Relaxed point defects in BP (P63mc)

Each is one defect in a periodic cell, named by the atoms that it adds and removes. Nearby atoms may have rearranged, and its site needn't be the most stable one. Unless it was free, the lattice is the bulk crystal's, which may come from another functional.

F in place of one P atom (B70FP69, charge +1, atomic moments summing to 0.4 μB), loosely relaxed in r2SCAN:
140
Lattice="9.5742 5.5277 -5.2952 3.1914 11.0553 5.2952 11.1699 -2.7638 5.2952" pbc="T T T"
P 7.987 4.595 -3.327
P 11.16 4.593 -3.329
B 6.376 3.675 -2.645
B 9.573 3.681 -2.637
B 7.737 6.31 -2.553
B 11.417 6.307 -2.553
P 1.608 0.914 -0.685
P 6.381 3.679 -0.666
P 9.572 3.68 -0.662
P 12.767 3.678 -0.667
P 15.955 3.682 -0.67
P 7.954 6.435 -0.663
P 11.191 6.434 -0.66
P 14.366 6.448 -0.665
P 9.573 9.239 -0.662
P 12.769 9.214 -0.662
P 11.172 11.981 -0.666
B 3.193 1.839 -0.011
B 6.383 1.839 0
B 9.573 1.838 -0.002
B 12.767 1.839 -0.003
B 4.786 4.606 -0.003
B 7.977 4.595 0.01
B 11.167 4.592 0.009
B 14.359 4.606 -0.003
B 17.55 4.604 -0.008
B 6.371 7.376 0.01
B 9.571 7.37 -0.036
B 12.775 7.377 0.01
B 15.959 7.371 0
B 7.965 10.139 0.008
B 11.18 10.141 0.009
B 14.363 10.135 0.001
B 12.767 12.9 -0.001
F 20.766 4.657 1.419
P 4.786 -0.924 1.977
P 6.388 1.843 1.979
P 9.574 1.842 1.975
P 12.77 1.844 1.973
P 15.959 1.841 1.975
P 3.198 1.858 1.964
P 1.612 4.604 1.962
P 4.79 4.607 1.978
P 7.976 4.602 1.984
P 11.165 4.601 1.985
P 14.353 4.609 1.976
P 17.546 4.616 1.968
P 6.38 7.373 1.985
P 9.575 7.371 1.969
P 12.768 7.373 1.985
P 15.954 7.371 1.98
P 19.132 7.364 1.962
P 7.974 10.134 1.984
P 11.175 10.135 1.985
P 14.359 10.134 1.981
P 17.545 10.135 1.978
P 9.574 12.892 1.978
P 12.766 12.896 1.979
P 15.956 12.89 1.977
B 7.981 0.919 2.646
B 11.173 0.927 2.631
B 14.362 0.92 2.644
B 6.381 3.683 2.649
B 9.57 3.683 2.649
B 12.764 3.684 2.646
B 15.941 3.682 2.649
B 4.786 6.449 2.648
B 7.977 6.448 2.64
B 11.171 6.447 2.64
B 14.361 6.448 2.648
B 9.575 9.216 2.641
B 15.954 9.213 2.648
B 19.144 9.222 2.649
B 7.978 11.977 2.647
B 11.17 11.978 2.647
B 14.361 11.975 2.647
B 17.554 11.976 2.646
B 4.8 0.916 2.652
B 3.196 3.688 2.658
B 17.547 6.448 2.658
B 20.745 6.73 2.738
B 6.381 9.213 2.65
B 12.766 9.213 2.651
B 15.966 14.728 2.651
P 9.565 -1.849 4.616
P 7.979 0.92 4.626
P 11.17 0.935 4.601
P 14.362 0.921 4.624
P 6.383 3.684 4.628
P 9.571 3.688 4.626
P 12.765 3.689 4.624
P 15.951 3.685 4.628
P 4.788 6.448 4.627
P 7.979 6.448 4.624
P 11.169 6.448 4.623
P 14.36 6.448 4.627
P 17.548 6.449 4.632
P 3.191 9.213 4.626
P 6.384 9.209 4.628
P 9.575 9.21 4.624
P 12.766 9.211 4.629
P 15.955 9.214 4.627
P 19.145 9.215 4.628
P 7.982 11.973 4.626
P 11.169 11.974 4.626
P 14.362 11.974 4.626
P 17.553 11.975 4.624
P 20.742 11.973 4.624
B 11.174 -0.913 5.251
B 9.575 1.845 5.282
B 12.762 1.847 5.282
B 7.976 4.608 5.293
B 11.167 4.607 5.29
B 14.359 4.608 5.294
B 6.383 7.368 5.293
B 9.573 7.369 5.29
B 12.764 7.37 5.292
B 15.952 7.372 5.294
B 4.79 10.135 5.286
B 7.977 10.132 5.291
B 11.169 10.134 5.292
B 14.359 10.134 5.293
B 17.55 10.136 5.292
B 20.742 10.133 5.294
B 19.147 12.896 5.291
B 22.336 12.897 5.288
P 11.167 4.607 7.271
P 14.366 4.608 7.273
P 9.572 7.369 7.27
P 12.764 7.368 7.272
P 15.957 7.368 7.273
P 11.167 10.133 7.271
P 14.361 10.135 7.272
P 17.555 10.133 7.27
B 12.767 3.697 7.946
B 11.168 6.45 7.939
B 14.36 6.451 7.941
B 9.574 9.211 7.94
B 12.764 9.212 7.934
B 15.959 9.212 7.931

F in place of one P atom (B70FP69, charge +2), loosely relaxed in r2SCAN:
140
Lattice="9.5742 5.5277 -5.2952 3.1914 11.0553 5.2952 11.1699 -2.7638 5.2952" pbc="T T T"
F 9.588 7.437 -3.82
P 7.992 4.578 -3.337
P 11.16 4.579 -3.337
B 6.365 3.675 -2.634
B 9.577 3.677 -2.626
B 7.672 6.269 -2.544
B 11.474 6.271 -2.546
P 1.607 0.915 -0.667
P 6.378 3.671 -0.658
P 9.576 3.673 -0.655
P 12.773 3.671 -0.657
P 15.954 3.679 -0.668
P 7.942 6.424 -0.652
P 11.21 6.423 -0.651
P 14.374 6.444 -0.658
P 9.576 9.245 -0.658
P 12.773 9.213 -0.656
P 11.175 11.984 -0.66
B 9.575 7.366 -0.066
B 3.199 1.837 -0.011
B 6.385 1.834 0.004
B 9.576 1.832 0.005
B 12.769 1.834 0.004
B 4.786 4.603 0.003
B 7.977 4.582 0.015
B 11.173 4.581 0.015
B 14.363 4.603 0.004
B 17.548 4.602 -0.011
B 6.363 7.377 0.016
B 12.785 7.377 0.016
B 15.963 7.371 0.005
B 7.962 10.141 0.012
B 11.186 10.142 0.013
B 14.367 10.135 0.007
B 12.771 12.899 0.005
P 4.795 -0.929 1.978
P 6.387 1.841 1.981
P 9.574 1.839 1.982
P 12.769 1.841 1.981
P 15.954 1.837 1.977
P 3.211 1.86 1.958
P 1.623 4.611 1.956
P 4.79 4.605 1.981
P 7.977 4.598 1.989
P 11.17 4.597 1.989
P 14.357 4.611 1.981
P 17.534 4.624 1.959
P 6.378 7.37 1.99
P 9.576 7.367 1.958
P 12.774 7.373 1.991
P 15.957 7.372 1.984
P 19.123 7.37 1.955
P 7.975 10.134 1.987
P 11.177 10.135 1.989
P 14.363 10.131 1.985
P 17.546 10.133 1.977
P 9.578 12.89 1.98
P 12.77 12.892 1.984
P 15.958 12.887 1.978
B 7.98 0.915 2.649
B 11.172 0.922 2.641
B 14.36 0.916 2.648
B 7.978 6.446 2.637
B 11.175 6.446 2.636
B 9.577 9.213 2.636
B 4.807 0.905 2.66
B 3.195 3.685 2.668
B 6.38 3.68 2.652
B 9.573 3.68 2.651
B 12.769 3.68 2.652
B 15.938 3.669 2.661
B 4.783 6.445 2.653
B 14.366 6.447 2.654
B 17.549 6.449 2.667
B 20.745 6.775 2.734
B 6.38 9.212 2.652
B 12.769 9.213 2.655
B 15.958 9.212 2.653
B 19.152 9.23 2.658
B 7.979 11.978 2.652
B 11.172 11.978 2.653
B 14.365 11.973 2.653
B 17.56 11.976 2.653
B 15.981 14.727 2.662
P 9.568 -1.849 4.63
P 7.979 0.92 4.627
P 11.173 0.933 4.614
P 14.365 0.92 4.626
P 6.384 3.683 4.63
P 9.571 3.689 4.627
P 12.766 3.69 4.628
P 15.946 3.682 4.637
P 4.789 6.445 4.631
P 7.982 6.447 4.624
P 11.17 6.45 4.623
P 14.361 6.448 4.633
P 17.545 6.45 4.639
P 3.194 9.208 4.628
P 6.388 9.204 4.629
P 9.578 9.205 4.624
P 12.769 9.211 4.633
P 15.958 9.213 4.632
P 19.145 9.218 4.636
P 7.986 11.968 4.629
P 11.172 11.971 4.632
P 14.366 11.971 4.632
P 17.554 11.972 4.63
P 20.741 11.971 4.625
B 11.172 -0.911 5.291
B 9.576 1.846 5.28
B 12.767 1.848 5.281
B 7.976 4.607 5.293
B 11.167 4.607 5.29
B 14.357 4.609 5.299
B 6.385 7.364 5.293
B 9.574 7.367 5.29
B 12.765 7.371 5.294
B 15.951 7.374 5.301
B 4.793 10.13 5.284
B 7.98 10.127 5.291
B 11.171 10.13 5.294
B 14.362 10.132 5.299
B 17.549 10.134 5.3
B 20.744 10.133 5.298
B 19.148 12.894 5.293
B 22.336 12.893 5.284
P 11.169 4.611 7.271
P 14.365 4.606 7.276
P 9.575 7.367 7.27
P 12.766 7.369 7.276
P 15.955 7.368 7.28
P 11.17 10.13 7.275
P 14.363 10.133 7.279
P 17.555 10.13 7.278
B 14.359 6.449 7.945
B 11.17 6.452 7.942
B 9.579 9.206 7.943
B 12.769 9.213 7.942
B 15.957 9.212 7.943
B 12.763 3.705 7.953

F in place of one P atom (B36FP35, charge +2), loosely relaxed in HSE06:
72
Lattice="9.5742 0 0 4.7871 8.2915 0 0 0 10.5903" pbc="T T T"
B 4.787 4.607 0
F 9.596 1.937 1.47
P 3.219 1.866 1.954
P 6.366 1.872 1.954
P 4.789 4.604 1.981
P 7.947 4.613 1.952
P 11.206 4.612 1.953
P 6.369 7.34 1.952
P 12.781 7.336 1.955
P 9.577 7.37 1.979
B 4.798 0.903 2.679
B 3.198 3.687 2.672
B 6.384 3.691 2.673
B 9.573 4.017 2.738
B 4.793 6.445 2.673
B 7.998 6.459 2.673
B 11.16 6.458 2.675
B 1.914 0.733 2.76
B 7.67 0.743 2.761
P 3.198 3.687 4.645
P 6.382 3.689 4.647
P 9.577 3.715 4.649
P 4.792 6.445 4.647
P 1.633 0.9 4.657
P 4.793 0.921 4.653
P 7.95 0.903 4.657
P 7.986 6.45 4.65
P 11.173 6.448 4.651
B 9.576 1.838 5.229
B 3.204 1.85 5.313
B 6.373 1.852 5.316
B 4.786 4.603 5.308
B 7.965 4.61 5.309
B 11.184 4.606 5.309
B 6.383 7.349 5.314
B 12.77 7.35 5.315
B 9.577 7.368 5.308
P 3.197 1.845 7.289
P 6.384 1.848 7.291
P 9.578 1.845 7.251
P 4.789 4.606 7.286
P 7.976 4.61 7.284
P 11.176 4.609 7.285
P 6.385 7.366 7.291
P 9.576 7.371 7.287
P 12.77 7.367 7.29
B 1.6 0.927 7.929
B 4.794 0.923 7.942
B 7.988 0.928 7.931
B 3.197 3.688 7.943
B 6.387 3.69 7.945
B 9.579 3.692 7.919
B 4.792 6.449 7.945
B 7.985 6.454 7.943
B 11.175 6.454 7.942
P 1.601 0.927 9.917
P 4.791 0.92 9.921
P 7.981 0.926 9.92
P 3.198 3.69 9.921
P 6.383 3.691 9.923
P 9.578 3.704 9.898
P 4.79 6.449 9.923
P 7.985 6.456 9.92
P 11.172 6.456 9.92
B 3.195 1.84 10.573
B 6.381 1.841 10.573
B 9.576 1.865 10.582
B 7.98 4.611 10.568
B 11.17 4.611 10.569
B 6.384 7.372 10.571
B 9.576 7.37 10.585
B 12.765 7.372 10.574

F in place of one P atom (B36FP35, charge +1, atomic moments summing to 0.4 μB), loosely relaxed in HSE06:
72
Lattice="9.5742 0 0 4.7871 8.2915 0 0 0 10.5903" pbc="T T T"
B 4.788 4.606 0.005
B 9.576 7.37 0
F 9.599 1.909 1.417
P 3.194 1.86 1.968
P 6.382 1.858 1.97
P 4.788 4.605 1.987
P 7.962 4.604 1.964
P 11.189 4.597 1.964
P 6.375 7.354 1.967
P 9.576 7.37 1.981
P 12.777 7.356 1.97
B 4.793 0.913 2.669
B 3.196 3.686 2.664
B 6.385 3.687 2.663
B 9.576 3.984 2.743
B 4.79 6.448 2.664
B 7.99 6.452 2.662
B 11.165 6.452 2.666
B 1.862 0.766 2.753
B 7.731 0.776 2.753
P 4.793 0.924 4.645
P 7.96 0.909 4.65
P 3.194 3.686 4.64
P 6.383 3.686 4.639
P 9.575 3.712 4.648
P 4.79 6.447 4.64
P 7.982 6.45 4.641
P 11.175 6.451 4.643
P 1.622 0.905 4.65
B 3.2 1.847 5.312
B 6.377 1.849 5.314
B 9.575 1.84 5.254
B 4.786 4.604 5.301
B 7.966 4.61 5.308
B 11.18 4.609 5.308
B 6.38 7.354 5.312
B 9.575 7.369 5.303
B 12.769 7.358 5.313
P 3.2 1.845 7.287
P 6.382 1.846 7.289
P 9.578 1.846 7.262
P 4.789 4.607 7.283
P 7.975 4.612 7.283
P 11.177 4.613 7.283
P 6.384 7.365 7.286
P 9.577 7.372 7.284
P 12.769 7.367 7.288
B 1.604 0.924 7.929
B 4.794 0.924 7.95
B 7.984 0.925 7.933
B 3.198 3.689 7.946
B 6.387 3.69 7.947
B 9.58 3.697 7.923
B 4.792 6.45 7.949
B 7.985 6.454 7.946
B 11.175 6.455 7.948
P 1.61 0.92 9.909
P 4.793 0.923 9.929
P 7.977 0.922 9.917
P 3.198 3.688 9.926
P 6.385 3.689 9.927
P 9.579 3.706 9.896
P 4.792 6.45 9.928
P 7.984 6.454 9.925
P 11.175 6.455 9.928
B 9.581 1.857 10.547
B 3.194 1.84 10.583
B 6.385 1.842 10.585
B 7.981 4.609 10.578
B 11.17 4.609 10.579
B 6.386 7.372 10.581
B 12.767 7.372 10.585

F in place of one P atom (B36FP35), loosely relaxed in HSE06:
72
Lattice="9.5742 0 0 4.7871 8.2915 0 0 0 10.5903" pbc="T T T"
B 3.188 1.836 0
B 6.388 1.839 0.004
B 4.787 4.606 0.009
B 11.165 4.606 0
B 9.575 7.37 0.004
B 12.766 7.376 0.006
F 9.637 1.881 1.355
P 3.173 1.856 1.98
P 6.401 1.853 1.982
P 4.787 4.604 1.991
P 7.975 4.598 1.979
P 11.173 4.584 1.978
P 6.375 7.37 1.981
P 9.575 7.369 1.983
P 12.78 7.378 1.985
B 1.809 0.799 2.745
B 7.786 0.811 2.747
B 4.791 0.92 2.66
B 3.194 3.686 2.662
B 6.385 3.687 2.661
B 9.576 3.934 2.743
B 4.79 6.45 2.662
B 7.98 6.45 2.653
B 11.171 6.45 2.66
P 1.613 0.91 4.642
P 4.792 0.924 4.635
P 7.968 0.915 4.642
P 3.192 3.686 4.64
P 6.383 3.686 4.64
P 9.573 3.706 4.642
P 4.787 6.45 4.64
P 7.981 6.451 4.633
P 11.174 6.451 4.637
B 3.197 1.845 5.307
B 6.379 1.846 5.311
B 9.575 1.843 5.276
B 4.785 4.605 5.302
B 7.968 4.61 5.307
B 11.175 4.609 5.308
B 6.38 7.357 5.308
B 9.574 7.37 5.301
B 12.767 7.363 5.313
P 3.2 1.847 7.281
P 6.381 1.847 7.286
P 9.578 1.847 7.27
P 4.788 4.607 7.287
P 7.973 4.611 7.281
P 11.177 4.613 7.283
P 6.384 7.363 7.281
P 9.577 7.372 7.285
P 12.768 7.366 7.287
B 1.61 0.92 7.922
B 7.981 0.924 7.933
B 9.578 3.701 7.923
B 7.984 6.453 7.949
B 4.793 0.926 7.952
B 3.196 3.689 7.953
B 6.387 3.689 7.954
B 4.792 6.451 7.954
B 11.175 6.454 7.954
P 1.616 0.916 9.891
P 4.792 0.924 9.935
P 7.975 0.919 9.909
P 3.194 3.687 9.936
P 6.387 3.688 9.937
P 9.579 3.706 9.89
P 4.791 6.453 9.937
P 7.982 6.453 9.93
P 11.176 6.454 9.937
B 9.586 1.85 10.51
B 7.985 4.606 10.589
B 6.387 7.377 10.589

F in place of one P atom (B36FP35, charge -1, atomic moments summing to 0.4 μB), loosely relaxed in HSE06:
72
Lattice="9.5742 0 0 4.7871 8.2915 0 0 0 10.5903" pbc="T T T"
B 3.19 1.84 0.007
B 6.39 1.84 0.002
B 4.791 4.607 0.01
B 7.987 4.604 0.004
B 11.169 4.604 0.006
B 6.386 7.377 0.006
B 9.577 7.371 0.004
B 12.768 7.376 0.003
F 9.557 1.853 1.309
P 3.175 1.844 1.991
P 6.411 1.847 1.982
P 4.793 4.606 1.991
P 7.996 4.603 1.991
P 11.166 4.592 1.989
P 6.389 7.385 1.993
P 9.574 7.368 1.983
P 12.782 7.388 1.985
B 4.793 0.931 2.642
B 3.198 3.686 2.646
B 6.396 3.686 2.645
B 7.966 6.441 2.63
B 11.184 6.445 2.639
B 4.795 6.458 2.647
B 7.802 0.818 2.742
B 1.824 0.798 2.764
B 9.584 3.954 2.765
P 1.612 0.913 4.63
P 4.79 0.927 4.62
P 7.977 0.92 4.634
P 3.191 3.684 4.629
P 6.389 3.686 4.628
P 9.575 3.705 4.63
P 7.978 6.448 4.619
P 11.177 6.447 4.62
P 4.791 6.453 4.628
B 3.195 1.843 5.303
B 6.381 1.844 5.3
B 9.579 1.845 5.282
B 4.786 4.605 5.292
B 7.974 4.608 5.302
B 11.174 4.607 5.303
B 6.383 7.364 5.303
B 9.575 7.369 5.286
B 12.768 7.366 5.299
P 3.202 1.847 7.277
P 6.38 1.846 7.275
P 9.58 1.847 7.262
P 4.791 4.607 7.28
P 7.976 4.613 7.275
P 11.179 4.613 7.276
P 6.387 7.364 7.275
P 9.577 7.371 7.274
P 12.768 7.365 7.274
B 1.61 0.92 7.924
B 7.979 0.922 7.919
B 6.39 3.689 7.95
B 9.58 3.7 7.922
B 4.793 6.453 7.95
B 7.985 6.453 7.95
B 11.176 6.454 7.95
B 4.794 0.925 7.951
B 3.199 3.69 7.951
P 1.619 0.914 9.894
P 4.792 0.926 9.936
P 7.966 0.913 9.887
P 3.197 3.687 9.935
P 6.39 3.688 9.934
P 9.58 3.71 9.888
P 4.793 6.453 9.934
P 7.983 6.452 9.933
P 11.178 6.451 9.935
B 9.575 1.844 10.487

F in place of one P atom (B36FP35, charge -2, atomic moments summing to 0.9 μB), loosely relaxed in HSE06:
72
Lattice="9.5742 0 0 4.7871 8.2915 0 0 0 10.5903" pbc="T T T"
B 6.379 1.844 0.004
B 4.781 4.614 0.003
B 7.979 4.608 0.002
P 3.167 1.847 1.975
P 6.375 1.844 1.984
P 4.776 4.612 1.984
P 7.985 4.607 1.987
P 11.149 4.6 1.978
P 6.391 7.366 1.976
P 9.577 7.371 1.971
P 12.772 7.403 1.977
F 9.992 1.512 2.276
B 4.763 0.94 2.626
B 3.182 3.69 2.638
B 6.378 3.692 2.637
B 7.969 6.45 2.624
B 11.199 6.443 2.612
B 4.788 6.465 2.637
B 1.622 0.901 2.674
B 7.717 0.802 2.755
B 9.569 3.981 2.752
P 4.807 0.929 4.608
P 7.973 0.926 4.61
P 3.191 3.686 4.622
P 6.388 3.688 4.621
P 9.582 3.706 4.607
P 7.991 6.438 4.61
P 4.793 6.46 4.621
P 11.183 6.452 4.596
P 1.631 0.911 4.656
B 3.214 1.84 5.298
B 6.391 1.848 5.296
B 9.593 1.843 5.284
B 4.787 4.609 5.285
B 7.979 4.6 5.295
B 11.175 4.613 5.29
B 6.397 7.357 5.296
B 9.582 7.369 5.275
B 12.769 7.376 5.29
P 3.201 1.848 7.272
P 6.378 1.848 7.271
P 9.577 1.847 7.267
P 4.788 4.61 7.273
P 7.977 4.61 7.27
P 11.173 4.614 7.266
P 6.387 7.366 7.271
P 9.578 7.374 7.265
P 12.767 7.374 7.266
B 1.615 0.919 7.926
B 4.791 0.928 7.942
B 7.966 0.922 7.931
B 3.194 3.693 7.946
B 6.386 3.692 7.949
B 9.579 3.71 7.928
B 4.79 6.457 7.945
B 7.984 6.453 7.936
B 11.177 6.455 7.938
P 1.575 0.938 9.912
P 4.784 0.93 9.925
P 7.985 0.941 9.921
P 3.186 3.692 9.931
P 6.383 3.691 9.935
P 9.57 3.679 9.919
P 4.785 6.462 9.929
P 7.977 6.453 9.918
P 11.171 6.456 9.923
B 9.558 1.854 10.367
B 3.175 1.842 10.587
B 11.156 4.606 10.589
B 6.38 7.383 10.585
B 9.568 7.374 10.581
B 12.761 7.387 10.588

F in place of one P atom (B36FP35, charge -4), loosely relaxed in HSE06:
72
Lattice="9.5742 0 0 4.7871 8.2915 0 0 0 10.5903" pbc="T T T"
B 3.198 1.839 0.012
B 4.806 4.612 0.009
B 8.009 4.592 0.004
B 11.176 4.598 0.011
B 6.396 7.392 0.004
P 3.216 1.83 1.999
P 6.441 1.846 1.968
P 4.815 4.613 1.985
P 8.029 4.596 1.987
P 11.174 4.609 1.997
P 6.403 7.407 1.992
P 9.58 7.366 1.966
P 12.793 7.388 1.971
F 9.195 1.55 2.387
B 4.836 0.937 2.613
B 3.213 3.688 2.631
B 6.42 3.685 2.631
B 7.959 6.433 2.6
B 4.808 6.466 2.633
B 11.204 6.457 2.612
B 8.002 0.915 2.692
B 1.976 0.742 2.815
B 9.609 4.05 2.794
P 1.618 0.91 4.606
P 4.757 0.919 4.588
P 3.193 3.679 4.615
P 6.398 3.675 4.619
P 9.576 3.705 4.6
P 11.156 6.418 4.592
P 4.79 6.453 4.62
P 7.975 6.452 4.578
P 7.951 0.902 4.68
B 3.18 1.844 5.292
B 6.356 1.831 5.298
B 9.543 1.822 5.307
B 4.793 4.6 5.284
B 7.974 4.607 5.29
B 11.173 4.587 5.295
B 12.75 7.345 5.295
B 6.381 7.363 5.29
B 9.567 7.364 5.266
P 3.208 1.843 7.269
P 6.381 1.843 7.266
P 9.581 1.834 7.27
P 4.798 4.605 7.271
P 7.988 4.604 7.259
P 11.181 4.605 7.27
P 6.392 7.369 7.26
P 9.579 7.365 7.257
P 12.771 7.362 7.268
B 1.638 0.91 7.936
B 4.798 0.921 7.942
B 7.969 0.914 7.927
B 9.585 3.709 7.94
B 7.986 6.445 7.933
B 11.179 6.448 7.94
B 3.205 3.688 7.957
B 6.398 3.687 7.952
B 4.802 6.454 7.951
P 1.585 0.948 9.924
P 4.802 0.93 9.922
P 8.04 0.949 9.91
P 9.596 3.644 9.93
P 3.206 3.685 9.94
P 6.409 3.685 9.938
P 7.993 6.448 9.919
P 11.188 6.443 9.92
P 4.807 6.464 9.935
B 9.598 1.843 10.386
B 6.413 1.832 10.581
B 9.59 7.37 10.577
B 12.778 7.389 10.584

F in place of one P atom (B36FP35, charge -3, atomic moments summing to 0.4 μB), loosely relaxed in HSE06:
72
Lattice="9.5742 0 0 4.7871 8.2915 0 0 0 10.5903" pbc="T T T"
B 3.198 1.837 0.01
B 4.807 4.613 0.004
B 6.398 7.391 0.004
P 3.215 1.827 1.996
P 6.434 1.843 1.968
P 4.813 4.612 1.984
P 8.015 4.589 1.977
P 11.184 4.595 1.979
P 6.405 7.402 1.993
P 9.581 7.368 1.968
P 12.781 7.377 1.973
F 9.185 1.546 2.389
B 4.839 0.937 2.616
B 3.214 3.681 2.636
B 6.414 3.681 2.634
B 7.966 6.438 2.614
B 4.807 6.463 2.634
B 11.2 6.452 2.619
B 7.988 0.909 2.694
B 1.939 0.761 2.791
B 9.606 3.974 2.754
P 1.623 0.912 4.603
P 4.769 0.923 4.596
P 3.2 3.681 4.619
P 6.398 3.677 4.621
P 9.58 3.691 4.613
P 11.168 6.433 4.606
P 4.793 6.455 4.621
P 7.972 6.456 4.593
P 7.948 0.903 4.674
B 3.185 1.844 5.292
B 6.358 1.834 5.303
B 9.558 1.823 5.291
B 4.797 4.605 5.285
B 7.978 4.61 5.29
B 11.178 4.594 5.292
B 12.755 7.347 5.301
B 6.383 7.366 5.296
B 9.57 7.368 5.274
P 3.206 1.844 7.269
P 6.381 1.842 7.272
P 9.584 1.844 7.278
P 4.799 4.609 7.273
P 7.989 4.611 7.264
P 11.181 4.607 7.269
P 6.395 7.371 7.267
P 9.581 7.371 7.264
P 12.77 7.364 7.275
B 1.636 0.913 7.934
B 4.798 0.925 7.943
B 7.971 0.916 7.93
B 6.398 3.689 7.947
B 9.586 3.715 7.936
B 11.181 6.45 7.938
B 7.988 6.451 7.935
B 3.206 3.688 7.953
B 4.803 6.455 7.951
P 1.583 0.949 9.926
P 4.804 0.93 9.925
P 8.039 0.949 9.914
P 9.594 3.646 9.927
P 3.207 3.684 9.939
P 6.407 3.686 9.933
P 11.189 6.448 9.919
P 4.808 6.464 9.936
P 7.991 6.45 9.92
B 9.597 1.848 10.388
B 6.412 1.834 10.58
B 8.007 4.597 10.588
B 11.174 4.601 10.589
B 9.589 7.369 10.577
B 12.777 7.388 10.583
